Relaxed point defects in SSe3 (C2)

Each is one defect in a periodic cell, named by the atoms that it adds and removes. Nearby atoms may have rearranged, and its site needn't be the most stable one. Unless it was free, the lattice is the bulk crystal's, which may come from another functional.

S in place of one Se atom (S25Se71, charge -5, atomic moments summing to 0.6 μB), relaxed in r2SCAN+rVV10:
96
Lattice="7.5135 8.6242 -0.0001 7.5135 -8.6242 -0.0001 -0.1018 0 -19.4824" pbc="T T T"
S 7.412 -7.607 -19.463
S 7.385 0.789 -19.462
S 11.173 2.987 -19.458
S 8.199 -4.595 -18.053
S 4.489 -2.558 -18.124
S 11.992 -2.493 -18.075
S 4.508 1.755 -18.081
S 8.226 3.957 -18.084
S 8.078 -0.447 -17.992
S 0.755 -0.214 -18.049
S 11.88 1.721 -18.001
Se 6.66 3.796 -16.46
Se 6.636 -4.782 -16.448
Se 2.988 -2.747 -16.442
Se 10.527 -2.684 -16.394
Se 6.417 -0.579 -16.412
Se 14.286 -0.342 -16.377
Se 10.347 1.693 -16.368
Se 3.013 1.764 -16.385
Se 11.506 -1.25 -14.754
Se 7.425 0.813 -14.757
Se 7.57 5.247 -14.78
Se 7.67 -7.523 -14.69
Se 7.55 -3.347 -14.674
Se 3.828 -1.375 -14.741
Se 4.137 2.949 -14.681
Se 11.315 3.151 -14.696
S 8.781 -4.605 -13.478
Se 8.527 -0.608 -13.288
Se 12.29 -2.754 -13.121
Se 1.08 -0.503 -13.149
Se 8.383 3.741 -13.125
Se 4.882 1.35 -13.047
Se 12.032 1.627 -13.027
Se 5.089 -3.073 -12.751
Se 10.478 -2.79 -11.494
Se 14.325 -0.561 -11.497
Se 10.168 1.484 -11.477
Se 2.823 -2.69 -11.399
Se 3.055 1.592 -11.431
Se 6.633 3.718 -11.435
Se 6.341 -4.49 -11.268
Se 6.534 -0.67 -11.18
Se 7.49 -7.65 -9.808
Se 11.479 -1.356 -9.837
Se 10.883 3.019 -9.779
Se 7.502 -3.066 -9.682
Se 3.52 -1.248 -9.71
Se 3.923 2.944 -9.707
Se 7.433 5.192 -9.742
Se 7.351 0.872 -9.627
Se 11.885 1.661 -8.15
Se 8.229 -4.754 -8.133
Se 12.211 -2.773 -8.111
Se 0.782 -0.468 -8.092
Se 8.67 -0.454 -8.126
Se 8.239 3.655 -8.077
Se 4.303 -2.674 -7.97
Se 4.727 1.41 -7.978
Se 9.946 1.18 -6.649
Se 10.395 -2.696 -6.453
Se 6.551 -4.8 -6.426
Se 2.472 -2.781 -6.368
Se 14.042 -0.465 -6.412
Se 2.832 1.703 -6.422
Se 6.503 3.675 -6.387
Se 6.107 -0.73 -6.072
Se 7.377 -3.272 -4.797
Se 11.179 -1.194 -4.778
Se 7.411 0.725 -4.797
Se 11.046 2.912 -4.806
Se 7.32 5.219 -4.755
Se 7.354 -7.661 -4.702
Se 3.101 -1.189 -4.749
Se 3.693 3.106 -4.744
Se 4.364 -2.476 -3.193
Se 8.301 -4.76 -3.101
Se 12.069 -2.632 -3.058
Se 4.542 1.597 -3.075
Se 11.91 1.611 -3.073
Se 8.323 3.798 -3.118
Se 8.316 -0.594 -3.038
Se 0.621 -0.534 -2.984
S 6.731 -4.611 -1.511
S 2.944 -2.573 -1.475
S 10.48 -2.575 -1.453
S 6.708 -0.407 -1.454
S 2.999 1.785 -1.461
S 6.772 3.904 -1.476
S 10.383 1.797 -1.4
S 14.117 -0.228 -1.332
S 7.523 -3.394 -0.048
S 3.734 -1.322 -0.038
S 11.178 -1.302 -0.007
S 3.81 3.012 -0.025
S 7.524 5.175 -0.047
